Relaxed structures from a DFT study of As on Si's site next to Zn on Si's site in Si (Fd-3m)

They can include metastable forms and reference structures, such as a clean host or a free molecule. Learned potentials proposed many of the starting structures, and made any amorphous part.

A periodic cell (AsSi254Zn, net moment 1 μB), relaxed in HSE06:
256
Lattice="-10.8781 10.8781 10.8781 10.8781 -10.8781 10.8781 10.8781 10.8781 -10.8781" pbc="T T T"
Si 9.519 9.518 -9.517
Si 10.879 8.159 -8.156
Si 8.161 10.878 -8.156
Si 9.516 6.798 -6.798
Si 6.798 9.518 -6.8
Si 5.439 5.442 -5.44
Si 10.878 5.439 -5.439
Si 8.157 8.159 -5.441
Si 5.441 10.878 -5.438
Si 4.081 4.093 -4.068
Si 9.517 4.078 -4.08
Si 6.798 6.799 -4.08
Si 12.237 6.796 -4.076
Si 4.08 9.519 -4.079
Si 9.516 9.515 -4.08
Si 6.802 12.238 -4.077
Si 5.436 2.719 -2.721
Si 2.718 5.447 -2.712
Si 8.155 5.437 -2.721
Si 13.599 5.42 -2.735
Si 5.439 8.159 -2.719
Si 10.875 8.158 -2.718
Si 2.72 10.878 -2.72
Si 8.165 10.877 -2.715
Si 5.44 13.597 -2.72
Si 4.079 1.359 -1.359
Si 14.956 1.359 -1.359
Si 20.395 1.358 -1.357
Si 1.361 4.08 -1.357
Si 6.796 4.076 -1.361
Si 12.233 4.075 -1.363
Si 17.677 4.075 -1.361
Si 4.08 6.803 -1.355
Si 9.515 6.793 -1.362
Si 14.936 6.78 -1.371
Si 1.36 9.519 -1.359
Si 6.799 9.519 -1.36
Si 4.078 12.239 -1.36
Si 1.362 14.963 -1.364
Si 12.254 9.484 -1.345
Si 0.001 -0.001 0.001
Si 16.316 0 0.002
Si 2.72 2.718 0.002
Si 8.143 2.704 -0.001
Si 13.594 2.717 -0.002
Si 19.036 2.717 0
Si 0.002 5.439 0
Si 5.438 5.437 0
Si 10.846 5.407 -0.001
Si 16.31 5.433 -0.012
Si 13.578 8.082 0.011
Si 2.719 8.159 0.002
Si 8.157 8.155 -0.003
Si 0.001 10.881 -0.002
Si 5.439 10.879 -0.001
Si 10.892 10.857 0.005
Si 2.72 13.601 -0.002
Si 0.014 16.332 -0.001
Si 12.206 6.759 1.339
Si 4.078 -1.36 1.362
Si 9.516 -1.36 1.359
Si 14.957 -1.36 1.358
Si 1.363 1.356 1.361
Si 6.79 1.351 1.362
Si 12.235 1.358 1.358
Si 17.678 1.358 1.361
Si -1.352 4.071 1.357
Si 4.08 4.078 1.362
Si 9.497 4.057 1.359
Si 14.956 4.076 1.356
Si 1.361 6.797 1.362
Si 6.798 6.797 1.359
Si -1.357 9.519 1.356
Si 4.079 9.518 1.358
Si 9.512 9.517 1.361
Si 1.361 12.24 1.358
Si 6.796 12.24 1.359
Si -1.338 14.978 1.359
Si 4.079 14.959 1.359
Si 1.368 17.685 1.362
Si 5.437 -2.718 2.723
Si 10.876 -2.718 2.72
Si 16.317 -2.719 2.718
Si 2.72 -0.001 2.724
Si 8.156 -0.003 2.721
Si 13.599 0 2.716
Si 0.004 2.714 2.722
Si 5.438 2.718 2.722
Si 10.873 2.715 2.718
Si 16.315 2.717 2.717
Si -2.71 5.429 2.714
Si 2.719 5.436 2.722
Si 8.159 5.439 2.718
Si 13.584 5.43 2.71
Si 0.002 8.16 2.717
Si 5.438 8.158 2.718
Si 10.881 8.153 2.704
Si -2.711 10.891 2.71
Si 2.719 10.876 2.716
Si 8.153 10.879 2.718
Si 0.004 13.602 2.718
Si 5.437 13.599 2.72
Si -2.72 16.316 2.718
Si 2.722 16.32 2.721
Si 4.078 -4.077 4.084
Si 9.513 -4.074 4.081
Si 14.958 -4.077 4.079
Si 1.36 -1.361 4.084
Si 6.796 -1.359 4.084
Si 12.243 -1.36 4.074
Si -1.357 1.358 4.083
Si 4.079 1.359 4.084
Si 9.517 1.357 4.08
Si 14.959 1.358 4.079
Si 1.361 4.075 4.083
Si 6.8 4.081 4.08
Si 12.236 4.073 4.078
Si -1.362 6.8 4.073
Si 4.079 6.799 4.079
Si 9.521 6.803 4.079
Si 14.947 6.797 4.061
Si 1.361 9.516 4.079
Si 6.796 9.517 4.079
Si 12.19 9.523 4.116
Si -1.354 12.239 4.078
Si 4.079 12.233 4.074
Si 9.502 12.243 4.083
Si 1.362 14.958 4.08
Si 5.437 -5.436 5.444
Si 10.872 -5.43 5.444
Si 2.719 -2.719 5.446
Si 8.155 -2.718 5.444
Si 13.599 -2.718 5.438
Si 0.004 -0.001 5.447
Si 5.438 -0.001 5.446
Si 10.886 -0.001 5.431
Si -2.72 2.72 5.439
Si 2.719 2.715 5.447
Si 8.158 2.719 5.439
Si 13.597 2.716 5.438
Si -0.002 5.438 5.438
Si 5.438 5.44 5.438
Si 10.878 5.438 5.435
Si 16.313 5.437 5.435
Si -2.718 8.162 5.435
Si 2.719 8.156 5.441
Si 8.156 8.158 5.438
Si 0.003 10.878 5.438
Si 5.437 10.876 5.438
Si -2.719 13.597 5.435
Si 2.72 13.589 5.431
Si 8.149 13.603 5.444
Si 10.849 10.893 5.462
Si 9.515 -6.796 6.801
Si 6.792 -4.073 6.808
Si 12.239 -4.075 6.8
Si 4.082 -1.363 6.808
Si 9.531 -1.358 6.788
Si 1.37 1.348 6.815
Si 6.801 1.36 6.802
Si 12.239 1.359 6.798
Si -1.359 4.077 6.8
Si 4.082 4.08 6.798
Si 9.519 4.08 6.798
Si 14.955 4.077 6.797
Si -4.083 6.802 6.79
Si 1.359 6.795 6.801
Si 6.798 6.799 6.798
Si 12.236 6.804 6.791
Si -6.801 9.52 6.801
Si -1.358 9.52 6.797
Si 4.078 9.517 6.799
Si 9.504 9.516 6.81
Si -4.085 12.239 6.791
Si 1.36 12.236 6.798
Si 6.794 12.236 6.8
Si 4.077 14.944 6.788
Si 8.177 -0.002 8.143
Si 10.873 -8.154 8.165
Si 8.156 -5.437 8.161
Si 5.436 -2.717 8.177
Si 10.88 -2.718 8.157
Si 2.731 -0.012 8.186
Si 0.004 2.715 8.162
Si 5.439 2.722 8.16
Si 10.882 2.722 8.156
Si -2.721 5.44 8.154
Si 2.72 5.433 8.163
Si 8.16 5.442 8.157
Si 13.599 5.444 8.153
Si -5.439 8.158 8.157
Si 0 8.157 8.158
Si 5.438 8.158 8.159
Si 10.878 8.161 8.157
Si -8.161 10.88 8.161
Si -2.725 10.876 8.153
Si 2.719 10.877 8.159
Si 8.15 10.879 8.166
Si -0.003 13.593 8.156
Si 5.436 13.595 8.157
Si 9.522 -4.08 9.517
Si 6.817 -1.339 9.507
Si 4.113 1.343 9.534
Si -1.349 1.356 9.527
Si 9.522 1.364 9.515
Si -4.079 4.08 9.516
Si 1.363 4.068 9.527
Si 6.804 4.082 9.516
Si -6.798 6.799 9.517
Si -1.361 6.798 9.516
Si 4.078 6.798 9.518
Si 9.521 6.801 9.518
Si -9.518 9.518 9.519
Si -4.08 9.517 9.517
Si 1.358 9.519 9.518
Si 6.794 9.517 9.523
Si -1.366 12.235 9.514
Si 8.164 -2.713 10.866
Si 5.515 0.019 10.889
Si -2.719 2.718 10.877
Si 2.74 2.705 10.883
Si 8.19 2.751 10.877
Si -5.439 5.439 10.877
Si 0.001 5.438 10.877
Si 5.442 5.44 10.876
Si -8.154 8.162 10.878
Si -2.72 8.158 10.877
Si 2.718 8.158 10.877
Si 8.16 8.159 10.878
Si -5.443 10.873 10.878
Si -0.004 10.877 10.876
Zn 4.084 -1.366 12.145
Si 6.812 -4.093 12.215
Si 1.322 1.397 12.245
Si 6.838 1.391 12.217
Si -1.372 4.091 12.235
Si 4.08 4.085 12.239
Si -4.084 6.803 12.238
Si 1.357 6.801 12.237
Si 6.8 6.799 12.237
Si 5.497 -2.778 13.62
As 2.705 0.014 13.625
Si -0.024 2.743 13.613
Si 5.444 2.717 13.582
Si -2.727 5.446 13.6
Si 2.718 5.444 13.597
Si 6.801 -1.35 14.94
Si 6.797 -6.797 14.951
Si 4.074 1.407 14.994
Si -4.085 4.084 14.959
Si 1.354 4.095 14.961
Si 6.794 4.076 14.957
Si 2.725 -2.712 16.309
Si 5.431 -0.006 16.309
Si 2.704 2.748 16.34
Si 1.354 1.365 17.686

A periodic cell (AsSi254Zn, charge -1), relaxed in HSE06:
256
Lattice="-10.8781 10.8781 10.8781 10.8781 -10.8781 10.8781 10.8781 10.8781 -10.8781" pbc="T T T"
Si 9.518 9.518 -9.517
Si 10.877 8.158 -8.157
Si 8.158 10.88 -8.159
Si 10.878 5.438 -5.44
Si 8.148 8.158 -5.449
Si 5.44 10.879 -5.439
Si 5.434 16.3 -5.423
Si 4.08 4.089 -4.07
Si 6.797 6.797 -4.082
Si 12.236 6.795 -4.078
Si 4.079 9.519 -4.079
Si 9.506 9.514 -4.094
Si 6.802 12.236 -4.075
Si 4.083 14.943 -4.067
Si 10.878 2.718 -2.72
Si 16.316 2.725 -2.717
Si 2.718 5.445 -2.714
Si 8.157 5.438 -2.721
Si 13.605 5.429 -2.73
Si 5.439 8.158 -2.72
Si 10.862 8.164 -2.737
Si 2.718 10.877 -2.719
Si 8.164 10.876 -2.718
Si 5.439 13.587 -2.71
Si 4.079 1.36 -1.359
Si 14.956 1.363 -1.359
Si 20.393 1.362 -1.356
Si 1.358 4.083 -1.356
Si 6.797 4.077 -1.361
Si 12.236 4.081 -1.363
Si 4.079 6.802 -1.356
Si 9.521 6.795 -1.364
Si 14.926 6.798 -1.36
Si 6.801 9.517 -1.359
Si 12.236 9.483 -1.373
Si 4.078 12.232 -1.354
Si 0 0 0.001
Si 10.877 0.001 -0.001
Si 16.316 0.003 0.001
Si 2.719 2.72 0.001
Si 8.148 2.709 0
Si 13.598 2.726 0
Si 5.439 5.438 0
Si 10.861 5.421 0.005
Si 13.577 8.148 -0.01
Si 2.716 8.159 0.001
Si 8.162 8.155 -0.003
Si 5.439 10.874 0.002
Si 10.893 10.858 -0.005
Si 2.718 13.598 -0.001
Si 0.01 16.327 0
Si 12.235 6.785 1.324
Si 4.08 -1.361 1.361
Si 9.518 -1.359 1.359
Si 14.958 -1.359 1.359
Si 1.365 1.354 1.361
Si 6.793 1.353 1.361
Si 12.238 1.363 1.357
Si 17.676 1.363 1.361
Si -1.35 4.069 1.364
Si 4.079 4.08 1.361
Si 9.506 4.065 1.355
Si 14.958 4.089 1.359
Si 1.356 6.799 1.361
Si 6.801 6.799 1.359
Si 4.078 9.517 1.359
Si 9.52 9.518 1.359
Si 1.356 12.237 1.358
Si 6.798 12.238 1.36
Si -1.346 14.97 1.356
Si 4.078 14.958 1.36
Si 1.366 17.683 1.361
Si 5.438 -2.719 2.723
Si 10.878 -2.719 2.72
Si 2.723 -0.003 2.722
Si 8.158 -0.001 2.721
Si 13.601 0.003 2.716
Si 0.007 2.712 2.719
Si 5.44 2.72 2.721
Si 10.879 2.722 2.719
Si 16.317 2.725 2.719
Si -2.709 5.429 2.712
Si 2.718 5.439 2.719
Si 8.164 5.441 2.717
Si 13.601 5.455 2.716
Si -0.006 8.159 2.719
Si 5.439 8.161 2.716
Si 10.893 8.154 2.7
Si 2.717 10.875 2.716
Si 8.158 10.877 2.718
Si -0.002 13.597 2.719
Si 5.438 13.598 2.72
Si 2.72 16.318 2.721
Si 4.078 -4.079 4.083
Si 9.514 -4.075 4.081
Si 14.957 -4.079 4.079
Si 1.36 -1.362 4.083
Si 6.798 -1.359 4.083
Si 12.243 -1.358 4.074
Si 17.671 -1.359 4.073
Si -1.357 1.358 4.081
Si 4.081 1.359 4.083
Si 9.521 1.361 4.078
Si 14.96 1.363 4.079
Si -4.076 4.081 4.081
Si 1.361 4.076 4.081
Si 6.802 4.083 4.078
Si 12.246 4.086 4.071
Si -1.362 6.795 4.081
Si 4.078 6.805 4.073
Si 9.528 6.807 4.076
Si -4.067 9.483 4.081
Si 1.356 9.516 4.079
Si 6.798 9.519 4.079
Si 12.208 9.523 4.109
Si -1.367 12.23 4.071
Si 4.077 12.232 4.074
Si 9.509 12.241 4.083
Si 1.358 14.955 4.078
Si -1.364 17.673 4.078
Si 5.438 -5.437 5.444
Si 10.874 -5.434 5.443
Si 2.72 -2.719 5.445
Si 8.156 -2.719 5.444
Si 13.597 -2.719 5.439
Si 0.001 0 5.441
Si 5.439 -0.001 5.445
Si 10.885 -0.001 5.432
Si -2.719 2.718 5.439
Si 2.72 2.719 5.441
Si 8.159 2.72 5.438
Si 13.598 2.722 5.438
Si 0.001 5.438 5.439
Si 5.439 5.449 5.429
Si 10.882 5.439 5.435
Si 2.718 8.158 5.44
Si 8.16 8.158 5.437
Si -0.002 10.878 5.438
Si 5.438 10.878 5.439
Si -2.72 13.593 5.435
Si 2.72 13.59 5.432
Si -2.703 8.164 5.455
Si 10.86 10.887 5.458
Si 9.513 -6.794 6.804
Si 6.79 -4.071 6.81
Si 12.236 -4.075 6.803
Si 4.08 -1.361 6.808
Si 9.528 -1.356 6.789
Si 1.368 1.351 6.806
Si 6.802 1.362 6.8
Si 12.239 1.361 6.796
Si -1.357 4.076 6.801
Si 4.083 4.091 6.785
Si 9.521 4.081 6.796
Si -4.075 6.794 6.796
Si 1.361 6.795 6.803
Si 6.8 6.8 6.796
Si 12.242 6.807 6.789
Si -6.798 9.518 6.797
Si -1.346 9.514 6.811
Si 4.078 9.518 6.799
Si 9.508 9.517 6.809
Si -4.087 12.234 6.789
Si 1.358 12.236 6.796
Si 6.795 12.24 6.803
Si 4.075 14.947 6.789
Si -1.362 14.955 6.796
Si 8.169 -0.007 8.148
Si 5.434 2.736 8.141
Si 10.874 -8.154 8.164
Si 8.153 -5.434 8.164
Si 5.435 -2.715 8.18
Si 10.873 -2.719 8.161
Si 2.723 -0.003 8.174
Si 0.004 2.715 8.159
Si 10.879 2.72 8.158
Si -2.718 5.438 8.16
Si 2.721 5.433 8.161
Si 8.16 5.44 8.157
Si 13.6 5.441 8.153
Si -5.436 8.155 8.155
Si 0.01 8.159 8.168
Si 5.439 8.158 8.158
Si 10.88 8.158 8.157
Si -8.157 10.877 8.159
Si -2.722 10.876 8.153
Si 2.72 10.88 8.159
Si 8.152 10.879 8.165
Si -5.439 13.595 8.157
Si 6.79 -6.788 9.527
Si 9.508 -4.071 9.527
Si 12.234 -1.359 9.519
Si 6.799 -1.329 9.518
Si -1.35 1.356 9.526
Si 4.115 1.362 9.505
Si 9.517 1.362 9.515
Si -4.078 4.077 9.52
Si 1.363 4.069 9.526
Si 6.803 4.077 9.514
Si 12.239 4.083 9.515
Si -6.798 6.799 9.516
Si -1.357 6.797 9.52
Si 4.08 6.796 9.519
Si 9.521 6.8 9.517
Si -9.519 9.519 9.519
Si -4.08 9.517 9.516
Si 1.366 9.519 9.524
Si 6.795 9.518 9.522
Si -1.364 12.236 9.514
Si 8.156 -8.154 10.879
Si 5.435 -5.417 10.883
Si 10.873 -5.437 10.879
Si 8.137 -2.715 10.882
Si 5.448 0.02 10.869
Si 10.872 -0.001 10.879
Si -2.718 2.717 10.878
Si 2.74 2.704 10.873
Si 8.176 2.736 10.883
Si -5.439 5.438 10.878
Si 0.002 5.437 10.878
Si 5.442 5.436 10.875
Si -8.155 8.161 10.878
Si -2.719 8.158 10.878
Si 2.723 8.158 10.88
Si 8.159 8.158 10.878
Si -5.441 10.874 10.878
Zn 4.137 -1.419 12.179
Si 9.509 -1.361 12.237
Si 1.33 1.389 12.243
Si 6.811 1.361 12.202
Si -1.37 4.089 12.237
Si 4.08 4.078 12.237
Si -4.083 6.802 12.238
Si 1.36 6.799 12.238
Si 6.798 6.796 12.237
Si 6.799 -4.08 12.269
Si 5.448 -2.729 13.618
As 2.716 0.003 13.601
Si 8.143 -0.003 13.594
Si -0.018 2.738 13.606
Si 5.444 2.704 13.577
Si -2.726 5.445 13.599
Si 2.721 5.44 13.596
Si 8.156 5.433 13.596
Si 5.437 8.158 13.594
Si 4.115 -4.092 14.959
Si 4.074 1.389 14.986
Si -4.084 4.083 14.959
Si 1.356 4.088 14.961
Si 6.791 4.069 14.954
Si 2.74 -2.724 16.302
Si 5.444 -0.02 16.302
Si -2.725 2.724 16.321
Si 2.711 2.737 16.335
Si 5.439 5.437 16.315
Si 1.356 1.363 17.686

A periodic cell (AsSi254Zn, charge +1, net moment 2 μB), relaxed in DD-r2SCAN (8.5% exact exchange):
256
Lattice="-10.8755 10.8755 10.8755 10.8755 -10.8755 10.8755 10.8755 10.8755 -10.8755" pbc="T T T"
Si 9.514 9.516 -9.514
Si 10.88 8.163 -8.157
Si 8.155 10.877 -8.156
Si 9.525 6.808 -6.793
Si 6.796 9.518 -6.798
Si 6.796 14.952 -6.798
Si 5.441 5.45 -5.433
Si 10.878 5.438 -5.439
Si 8.156 8.16 -5.439
Si 5.437 16.31 -5.437
Si 4.087 4.099 -4.058
Si 9.522 4.082 -4.074
Si 6.799 6.804 -4.074
Si 12.236 6.796 -4.082
Si 4.076 9.518 -4.078
Si 9.513 9.518 -4.082
Si 6.792 12.236 -4.082
Si 4.076 14.952 -4.078
Si 5.441 2.723 -2.707
Si 10.878 2.717 -2.718
Si 16.311 2.718 -2.719
Si 8.155 5.437 -2.719
Si 13.591 5.43 -2.727
Si 2.717 5.455 -2.701
Si 5.435 8.16 -2.718
Si 10.868 8.15 -2.728
Si 2.717 10.876 -2.718
Si 8.147 10.874 -2.727
Si 5.436 13.594 -2.719
Si 4.079 1.362 -1.354
Si 14.953 1.359 -1.36
Si 20.388 1.356 -1.356
Si 1.361 4.077 -1.359
Si 6.799 4.082 -1.352
Si 12.236 4.074 -1.361
Si 17.672 4.077 -1.36
Si 9.513 6.795 -1.361
Si 14.955 6.783 -1.373
Si 1.36 9.516 -1.36
Si 6.792 9.518 -1.361
Si 12.228 9.51 -1.376
Si 4.076 12.236 -1.36
Si 9.501 12.238 -1.373
Si 6.795 14.954 -1.36
Si 4.074 17.671 -1.356
Si 1.357 20.391 -1.356
Si 9.525 1.363 -1.348
Si 4.081 6.808 -1.348
Si -0.002 0 0.002
Si 5.436 -0.001 0.004
Si 10.88 -0.001 0.007
Si 16.313 0 -0.002
Si 2.717 2.719 0.004
Si 8.156 2.717 0.004
Si 13.594 2.717 0
Si -0.002 5.439 0.002
Si 5.435 5.438 0.004
Si 10.868 5.428 -0.006
Si 16.311 5.436 0
Si 13.573 8.128 -0.028
Si 2.716 8.163 0.007
Si 8.146 8.15 -0.006
Si 0 10.876 0
Si 5.434 10.876 0
Si 10.846 10.855 -0.028
Si 2.718 13.596 -0.002
Si 8.154 13.593 0
Si 0 16.314 -0.001
Si 4.078 -1.361 1.361
Si 9.514 -1.358 1.36
Si 14.953 -1.358 1.358
Si 1.357 1.36 1.361
Si 6.796 1.358 1.361
Si 12.237 1.36 1.363
Si 17.671 1.358 1.36
Si 4.076 4.078 1.361
Si 9.513 4.074 1.362
Si 14.954 4.075 1.359
Si 1.36 6.797 1.36
Si 6.792 6.796 1.362
Si 12.228 6.78 1.354
Si -1.358 9.515 1.359
Si 4.078 9.519 1.363
Si 9.498 9.51 1.354
Si 1.36 12.235 1.358
Si 6.792 12.236 1.359
Si -1.36 14.953 1.363
Si 4.075 14.954 1.36
Si 1.358 17.672 1.361
Si 5.438 -2.721 2.72
Si 10.874 -2.717 2.72
Si 16.312 -2.715 2.718
Si 2.719 0.001 2.719
Si 8.155 0 2.72
Si 13.594 0 2.72
Si -0.003 2.72 2.72
Si 5.435 2.717 2.719
Si 10.874 2.717 2.72
Si 16.312 2.718 2.719
Si 2.717 5.438 2.72
Si 8.147 5.43 2.718
Si 13.591 5.431 2.717
Si 10.846 8.128 2.699
Si 0 8.156 2.72
Si 5.434 8.156 2.72
Si -2.714 10.878 2.722
Si 2.717 10.876 2.72
Si 8.148 10.873 2.717
Si 0.002 13.594 2.718
Si 5.436 13.595 2.719
Si -2.703 16.331 2.719
Si 2.719 16.313 2.719
Si 4.078 -4.079 4.078
Si 9.513 -4.076 4.075
Si 14.955 -4.074 4.081
Si 1.362 -1.356 4.079
Si 6.796 -1.36 4.077
Si 12.232 -1.358 4.079
Si -1.361 1.36 4.078
Si 4.077 1.359 4.078
Si 9.514 1.359 4.079
Si 14.952 1.359 4.078
Si 1.358 4.078 4.077
Si 6.792 4.074 4.08
Si 12.232 4.075 4.08
Si -1.358 6.795 4.075
Si 4.076 6.797 4.079
Si 9.501 6.783 4.081
Si 14.95 6.788 4.076
Si -4.078 9.522 4.078
Si 1.36 9.515 4.079
Si 6.792 9.515 4.08
Si 12.187 9.469 4.072
Si -1.356 12.237 4.081
Si 4.076 12.235 4.078
Si 9.505 12.233 4.076
Si -4.059 14.974 4.089
Si 1.36 14.954 4.078
Si 6.795 14.954 4.078
Si 5.436 -5.438 5.438
Si 10.87 -5.433 5.442
Si 2.719 -2.719 5.436
Si 8.154 -2.718 5.44
Si 13.592 -2.715 5.438
Si -0.002 0.001 5.436
Si 5.437 0 5.438
Si 10.872 0 5.44
Si 16.31 0 5.436
Si -2.72 2.718 5.438
Si 2.718 2.719 5.438
Si 8.155 2.718 5.437
Si 13.593 2.718 5.439
Si 0 5.436 5.44
Si 5.436 5.438 5.437
Si 10.874 5.436 5.437
Si -2.715 8.152 5.442
Si 2.718 8.154 5.44
Si 8.154 8.156 5.437
Si 0.002 10.875 5.438
Si 5.436 10.875 5.439
Si -2.708 13.599 5.443
Si 2.718 13.592 5.436
Si 8.152 13.595 5.439
Si -5.383 10.862 5.494
Si 6.796 -4.079 6.796
Si 12.237 -4.078 6.797
Si 4.078 -1.361 6.794
Si 9.513 -1.36 6.799
Si 1.357 1.36 6.794
Si 6.796 1.359 6.796
Si 12.233 1.358 6.798
Si -1.362 4.079 6.796
Si 4.076 4.079 6.796
Si 9.514 4.077 6.798
Si -4.082 6.798 6.795
Si 1.358 6.795 6.799
Si 6.795 6.796 6.798
Si 12.231 6.801 6.793
Si -6.8 9.522 6.799
Si -1.36 9.519 6.797
Si 4.075 9.516 6.798
Si 9.519 9.513 6.793
Si -4.059 12.245 6.818
Si 1.36 12.234 6.797
Si 6.795 12.234 6.798
Si 4.078 14.949 6.793
Si 2.715 -0.002 8.15
Si 10.87 -8.153 8.162
Si 8.154 -5.437 8.158
Si 5.435 -2.719 8.156
Si 10.873 -2.718 8.158
Si 8.151 0.001 8.16
Si -0.002 2.717 8.156
Si 5.437 2.719 8.154
Si 10.875 2.721 8.155
Si -2.72 5.437 8.158
Si 2.718 5.434 8.16
Si 8.156 5.438 8.156
Si 13.594 5.441 8.153
Si -5.436 8.152 8.162
Si 0 8.155 8.158
Si 5.438 8.158 8.155
Si 10.876 8.158 8.156
Si -8.156 10.878 8.164
Si -2.703 10.875 8.175
Si 2.719 10.875 8.157
Si 8.158 10.876 8.153
Si 9.515 -4.08 9.515
Si 6.791 -1.362 9.52
Si 4.075 1.357 9.507
Si 9.518 1.356 9.515
Si 1.356 4.074 9.52
Si 6.794 4.076 9.517
Si 12.233 4.08 9.514
Si -1.362 6.798 9.515
Si 4.074 6.8 9.515
Si 9.514 6.796 9.517
Si -4.08 9.519 9.517
Si 1.358 9.518 9.516
Si 6.797 9.515 9.514
Si 8.154 -8.155 10.877
Si 8.155 -2.717 10.878
Si 5.429 0.01 10.879
Si 2.727 2.711 10.879
Si 8.161 2.722 10.871
Si -5.437 5.436 10.877
Si 0.001 5.437 10.878
Si 5.44 5.443 10.871
Si -8.157 8.156 10.878
Si -2.719 8.155 10.877
Si 2.718 8.158 10.876
Si 8.156 8.158 10.875
Si 9.513 -6.796 12.235
Si 6.791 -4.075 12.233
Si 4.071 -1.407 12.188
Si 1.311 1.353 12.188
Si 6.797 1.358 12.241
Si -1.357 4.074 12.233
Si 4.076 4.08 12.241
Si -4.078 6.795 12.235
Si 1.357 6.8 12.234
Si 6.795 6.798 12.238
Si 8.151 -5.435 13.595
Si 5.429 -2.716 13.605
As 2.694 -0.023 13.572
Si 0.002 2.711 13.605
Si 5.492 2.774 13.582
Si -2.717 5.434 13.595
Si 2.72 5.444 13.597
Zn 4.095 1.378 14.973
Si 1.364 4.08 14.953
Si 2.727 -2.716 16.306
Si 0.002 0.01 16.306
Si 2.704 2.774 16.369
Si 1.364 1.358 17.675
Si -1.36 4.076 17.671
